Relaxed structures from a DFT study of Zr on La's site next to interstitial O in La2O3 (P-3m1)

They can include metastable forms, forms that only their symmetry keeps from distorting, and reference structures, such as a clean host or a free molecule. Many lattices were held, and may come from another functional. Learned potentials proposed many of the starting structures, and made any amorphous part.

A supercell with the defect (27 La, 43 O and 1 Zr atoms, charge -1), relaxed in r2SCAN:
71
Lattice="9.8381 -3.408 0 1.9676 -10.224 -6.127 -1.9676 10.224 -6.127" pbc="T T T"
La 7.997 -4.587 -10.789
La 1.893 -1.223 -10.798
La 5.902 -1.157 -10.728
La -0.011 2.31 -10.731
O 3.922 -2.258 -10.073
O 7.853 -2.319 -10.056
O 1.933 1.049 -10.111
O 5.924 1.13 -10.097
O 9.831 -5.671 -9.73
O 3.88 2.241 -8.421
O 3.97 -4.558 -8.27
O 5.9 -1.12 -8.297
O 0.006 2.322 -8.262
O 7.853 2.53 -8.268
O 5.857 -7.97 -8.237
O 9.835 -7.974 -8.217
O 7.866 -4.506 -8.157
O 1.999 -1.137 -8.221
La 1.968 -5.653 -7.672
La 1.948 1.121 -7.678
La 3.966 4.482 -7.652
La 7.863 -9.091 -7.642
La 5.941 -5.693 -7.638
La 3.942 -2.269 -7.644
La 7.874 -2.243 -7.642
La 5.861 1.178 -7.624
La 0.046 4.624 -7.619
La 9.844 -5.678 -7.506
O 5.842 -10.299 -6.155
O 1.913 -9.723 -6.173
O 5.464 3.14 -6.182
O 0.478 6.597 -6.166
O 3.992 6.791 -6.194
O 9.832 -10.246 -6.106
O 7.838 -6.862 -6.129
O 3.896 -6.832 -6.075
O 2.023 -3.424 -6.117
O 5.889 -3.359 -6.062
O 3.957 0.021 -6.106
O 0.019 0.074 -6.115
O 7.843 0.097 -6.149
O 1.999 3.435 -6.119
O 7.876 4.532 -6.03
La 5.866 -7.987 -4.66
La 9.821 -7.966 -4.676
La 7.846 -4.513 -4.69
La 1.978 -1.116 -4.668
La 7.862 2.383 -4.659
La 3.943 -4.531 -4.642
La 5.903 -1.105 -4.601
La -0.007 2.311 -4.645
La 3.918 2.263 -4.594
La 2.034 5.663 -4.608
O 9.831 -5.671 -4.099
O 5.957 -5.683 -4
O 7.87 -2.283 -3.969
O -0.03 4.611 -3.983
O 1.92 -5.595 -3.922
O 3.907 -2.224 -3.937
O 1.919 1.087 -3.926
O 5.94 1.172 -3.926
O 4.063 4.552 -3.918
O 4.004 -4.579 -2.27
O -0.007 2.342 -2.27
O 8.078 -4.658 -2.155
O 5.914 -1.134 -2.172
O 1.748 -1.265 -2.135
Zr 9.829 -5.672 -1.833
La 3.946 -2.32 -1.494
La 7.91 -2.25 -1.497
La 1.883 1.135 -1.488

A supercell with the defect (27 La, 43 O and 1 Zr atoms, charge -1), relaxed in HSE06:
71
Lattice="9.8381 -3.408 0 1.9676 -10.224 -6.127 -1.9676 10.224 -6.127" pbc="T T T"
La 7.995 -4.581 -10.774
La 1.899 -1.224 -10.785
La 5.901 -1.151 -10.716
La -0.013 2.313 -10.732
O 3.922 -2.261 -10.071
O 7.851 -2.317 -10.055
O 1.925 1.045 -10.112
O 5.923 1.132 -10.09
O 9.827 -5.67 -9.737
O 3.869 2.233 -8.427
O 3.972 -4.559 -8.272
O 5.897 -1.124 -8.297
O 0.004 2.319 -8.266
O 7.852 2.535 -8.267
O 5.857 -7.967 -8.241
O 9.834 -7.974 -8.23
O 7.864 -4.503 -8.165
O 2 -1.14 -8.232
La 7.862 -9.087 -7.653
La 5.943 -5.694 -7.653
La 1.966 -5.644 -7.684
La 3.939 -2.271 -7.652
La 7.874 -2.241 -7.652
La 1.939 1.115 -7.69
La 3.966 4.472 -7.66
La 5.854 1.177 -7.626
La 0.052 4.624 -7.628
La 9.842 -5.678 -7.519
O 1.904 -9.693 -6.185
O 5.437 3.118 -6.196
O 0.505 6.587 -6.177
O 3.993 6.797 -6.203
O 5.84 -10.3 -6.149
O 9.824 -10.239 -6.103
O 7.846 -6.861 -6.136
O 3.897 -6.836 -6.067
O 2.018 -3.419 -6.124
O 5.89 -3.362 -6.051
O 3.952 0.012 -6.102
O 0.019 0.067 -6.119
O 7.84 0.1 -6.148
O 1.994 3.435 -6.116
O 7.874 4.531 -6.033
La 5.861 -7.989 -4.651
La 9.818 -7.965 -4.661
La 7.846 -4.513 -4.676
La 1.976 -1.117 -4.652
La 3.946 -4.533 -4.633
La 5.899 -1.11 -4.589
La -0.008 2.311 -4.636
La 3.915 2.261 -4.594
La 7.857 2.377 -4.645
La 2.031 5.663 -4.609
O 9.83 -5.671 -4.09
O 5.961 -5.688 -3.996
O 7.87 -2.283 -3.964
O -0.031 4.616 -3.984
O 1.92 -5.593 -3.922
O 3.905 -2.228 -3.93
O 1.914 1.088 -3.923
O 5.936 1.173 -3.927
O 4.065 4.552 -3.923
O 4.008 -4.585 -2.276
O -0.007 2.354 -2.276
O 8.081 -4.663 -2.154
O 5.913 -1.128 -2.176
O 1.74 -1.263 -2.134
Zr 9.828 -5.671 -1.829
La 3.952 -2.328 -1.497
La 7.91 -2.244 -1.5
La 1.876 1.142 -1.495

A supercell with the defect (27 La, 43 O and 1 Zr atoms, charge -1), relaxed in PBEsol:
71
Lattice="9.8381 -3.408 0 1.9676 -10.224 -6.127 -1.9676 10.224 -6.127" pbc="T T T"
La 7.996 -4.581 -10.765
La 1.903 -1.222 -10.78
La 5.898 -1.151 -10.717
La -0.013 2.315 -10.734
O 3.922 -2.263 -10.062
O 7.852 -2.314 -10.055
O 1.924 1.047 -10.104
O 5.919 1.133 -10.089
O 9.831 -5.671 -9.731
O 3.869 2.233 -8.426
O 3.975 -4.561 -8.271
O 5.897 -1.123 -8.299
O 0.002 2.323 -8.269
O 7.852 2.529 -8.273
O 5.854 -7.971 -8.245
O 9.834 -7.975 -8.237
O 7.866 -4.504 -8.181
O 2 -1.139 -8.235
La 7.862 -9.086 -7.65
La 5.947 -5.699 -7.651
La 1.968 -5.645 -7.681
La 7.876 -2.242 -7.651
La 1.937 1.117 -7.686
La 3.965 4.472 -7.658
La 3.939 -2.272 -7.648
La 5.854 1.178 -7.625
La 0.054 4.627 -7.627
La 9.842 -5.679 -7.512
O 1.907 -9.694 -6.189
O 5.438 3.119 -6.2
O 0.506 6.586 -6.179
O 3.982 6.801 -6.201
O 5.837 -10.305 -6.138
O 9.826 -10.237 -6.101
O 7.844 -6.862 -6.147
O 3.895 -6.844 -6.066
O 2.019 -3.42 -6.129
O 3.953 0.016 -6.101
O 0.013 0.071 -6.125
O 7.84 0.099 -6.138
O 1.997 3.444 -6.12
O 5.9 -3.365 -6.048
O 7.876 4.531 -6.022
La 5.858 -7.991 -4.653
La 9.818 -7.966 -4.662
La 7.843 -4.51 -4.676
La 1.977 -1.118 -4.654
La 3.948 -4.534 -4.636
La 5.901 -1.108 -4.592
La -0.012 2.313 -4.637
La 3.914 2.258 -4.596
La 7.859 2.374 -4.641
La 2.034 5.662 -4.609
O 9.829 -5.671 -4.099
O 5.958 -5.691 -3.995
O 7.871 -2.281 -3.958
O -0.029 4.615 -3.977
O 1.923 -5.592 -3.922
O 3.907 -2.231 -3.934
O 1.911 1.089 -3.925
O 5.933 1.174 -3.923
O 4.064 4.549 -3.92
O 4.007 -4.583 -2.279
O -0.01 2.351 -2.275
O 8.074 -4.658 -2.159
O 5.912 -1.127 -2.179
O 1.746 -1.262 -2.142
Zr 9.826 -5.671 -1.83
La 3.952 -2.328 -1.496
La 7.908 -2.245 -1.497
La 1.873 1.14 -1.495

A supercell with the defect (27 La, 43 O and 1 Zr atoms, charge -1), relaxed in RPBE:
71
Lattice="9.8381 -3.408 0 1.9676 -10.224 -6.127 -1.9676 10.224 -6.127" pbc="T T T"
La 7.994 -4.584 -10.785
La 1.899 -1.222 -10.791
La 5.905 -1.157 -10.728
La -0.013 2.312 -10.734
O 3.924 -2.259 -10.072
O 7.854 -2.322 -10.053
O 1.929 1.045 -10.112
O 5.921 1.128 -10.1
O 9.829 -5.671 -9.725
O 3.875 2.239 -8.422
O 3.975 -4.56 -8.269
O 5.902 -1.118 -8.293
O 0.005 2.326 -8.261
O 7.852 2.526 -8.275
O 5.854 -7.974 -8.237
O 9.836 -7.977 -8.209
O 2.003 -1.137 -8.216
O 7.865 -4.504 -8.143
La 1.973 -5.651 -7.669
La 1.944 1.122 -7.676
La 3.968 4.481 -7.654
La 7.861 -9.091 -7.639
La 5.942 -5.698 -7.636
La 3.946 -2.272 -7.64
La 7.877 -2.239 -7.638
La 5.86 1.179 -7.623
La 0.046 4.627 -7.62
La 9.845 -5.679 -7.501
O 5.836 -10.304 -6.154
O 1.907 -9.721 -6.178
O 5.459 3.137 -6.19
O 0.483 6.593 -6.171
O 3.999 6.787 -6.191
O 9.828 -10.252 -6.099
O 7.833 -6.872 -6.134
O 3.895 -6.834 -6.074
O 2.032 -3.426 -6.122
O 5.884 -3.353 -6.057
O 3.96 0.023 -6.101
O 0.023 0.085 -6.119
O 7.845 0.107 -6.148
O 2 3.435 -6.114
O 7.879 4.529 -6.027
La 5.864 -7.989 -4.662
La 9.818 -7.97 -4.679
La 7.843 -4.509 -4.693
La 1.982 -1.114 -4.671
La 7.863 2.376 -4.652
La 3.943 -4.53 -4.644
La 5.901 -1.104 -4.602
La -0.005 2.313 -4.647
La 3.917 2.262 -4.597
La 2.038 5.661 -4.61
O 9.83 -5.671 -4.118
O 5.959 -5.685 -4.006
O 7.87 -2.279 -3.974
O -0.029 4.615 -3.982
O 1.92 -5.595 -3.927
O 3.907 -2.223 -3.937
O 1.919 1.089 -3.928
O 5.941 1.174 -3.925
O 4.067 4.552 -3.917
O 4.008 -4.58 -2.271
O -0.007 2.346 -2.27
O 8.073 -4.655 -2.162
O 5.912 -1.135 -2.169
O 1.752 -1.263 -2.139
Zr 9.828 -5.671 -1.835
La 3.947 -2.32 -1.493
La 7.909 -2.249 -1.496
La 1.881 1.134 -1.488

A supercell with the defect (47 La, 73 O and 1 Zr atoms, charge -1), relaxed in r2SCAN:
121
Lattice="0 13.6321 0 11.8057 -6.816 0 0 -6.816 -12.254" pbc="T T T"
O 9.84 1.141 -12.128
La 11.703 -11.418 -10.785
La 7.862 -4.493 -10.756
La 9.838 -1 -10.785
La 7.974 2.215 -10.787
La 0.009 2.322 -10.756
La 5.94 -7.973 -10.75
La 9.838 -7.908 -10.749
La 3.896 -4.575 -10.745
La 1.932 -1.158 -10.75
La 5.872 -1.153 -10.737
La 3.975 2.241 -10.745
La 1.999 5.663 -10.737
O 7.877 -9.139 -10.077
O 11.799 -9.14 -10.078
O 1.916 -5.659 -10.067
O 5.901 -5.681 -10.114
O 9.838 -5.588 -10.106
O 3.867 -2.32 -10.094
O 7.918 -2.233 -10.076
O 11.759 -2.234 -10.076
O 1.97 1.134 -10.115
O 5.956 1.158 -10.067
O 4.005 4.496 -10.094
O 9.837 1.156 -9.71
O 5.907 -7.951 -8.309
O 9.838 -7.91 -8.281
O 3.929 -4.562 -8.298
O 7.856 -4.53 -8.317
O 5.87 -1.15 -8.261
O 1.963 -1.135 -8.31
O 0.015 2.286 -8.317
O 3.942 2.254 -8.298
O 2.001 5.665 -8.261
O 0.025 -4.532 -8.195
O 9.839 -1.138 -8.215
O 7.846 2.285 -8.192
La 11.797 -9.091 -7.653
La 5.906 -5.682 -7.654
La 9.838 -5.642 -7.666
La 7.882 -2.254 -7.652
La 11.795 -2.255 -7.652
La 1.965 1.133 -7.654
La 7.88 4.542 -7.653
La 3.913 -2.293 -7.637
La 5.917 1.133 -7.634
La 3.958 4.523 -7.637
La 1.954 7.948 -7.633
La 9.838 1.151 -7.484
O 7.852 -6.781 -6.141
O 5.912 -3.458 -6.12
O 1.997 -3.378 -6.093
O 9.838 -3.434 -6.149
O 0.019 0.035 -6.14
O 3.889 -0.001 -6.092
O 7.825 -0.041 -6.082
O 1.959 3.357 -6.12
O 5.872 3.438 -6.092
O 9.84 3.51 -6.119
O 0.047 6.775 -6.082
O 3.981 6.814 -6.092
La 9.838 -7.948 -4.685
La 7.865 -4.552 -4.678
La 0.006 2.264 -4.677
La 3.962 -4.558 -4.607
La 1.996 -1.138 -4.632
La 5.928 -1.136 -4.614
La 9.838 -1.13 -4.632
La 3.909 2.258 -4.607
La 7.841 2.309 -4.605
La 1.942 5.68 -4.614
La 5.874 5.678 -4.632
La 0.03 9.125 -4.605
O 9.838 -5.678 -4.051
O 3.981 -2.294 -3.968
O 5.897 1.141 -3.957
O 9.838 1.19 -4.033
O 3.889 4.523 -3.968
O 1.973 7.957 -3.957
O 7.881 -2.318 -3.947
O 11.796 -2.319 -3.947
O 1.925 1.152 -3.922
O 7.9 4.581 -3.948
O 11.776 4.581 -3.947
O 5.946 7.967 -3.924
O 2.036 -1.174 -2.258
O 9.839 -1.05 -2.278
O 5.835 5.642 -2.258
O 5.926 -1.127 -2.165
O 3.93 2.254 -2.155
O 7.858 2.289 -2.182
O 1.945 5.689 -2.165
O 0.012 9.105 -2.181
O 3.941 9.07 -2.156
O 8.087 -4.666 -2.121
O 11.589 -4.666 -2.12
O 9.838 5.933 -2.124
Zr 9.838 -5.676 -1.812
La 3.97 -2.289 -1.524
La 7.929 -2.262 -1.496
La 11.747 -2.262 -1.496
La 1.944 1.082 -1.487
La 5.903 1.138 -1.503
La 9.838 1.18 -1.539
La 3.901 4.527 -1.524
La 7.835 4.597 -1.494
La 5.927 7.898 -1.488
La 1.968 7.954 -1.503
La 0.036 11.413 -1.494
O 5.978 -3.445 -0.061
O 1.893 3.371 -0.06
O 9.837 3.486 -0.08
O 9.836 -2.895 -0.046
O 0.435 -0.252 -0.032
O 3.928 -0.008 0.001
O 7.887 0.004 -0.016
O 11.789 0.004 -0.016
O 5.915 3.418 -0.006
O 7.437 6.567 -0.032
O 3.944 6.807 0
O 1.958 10.233 -0.007
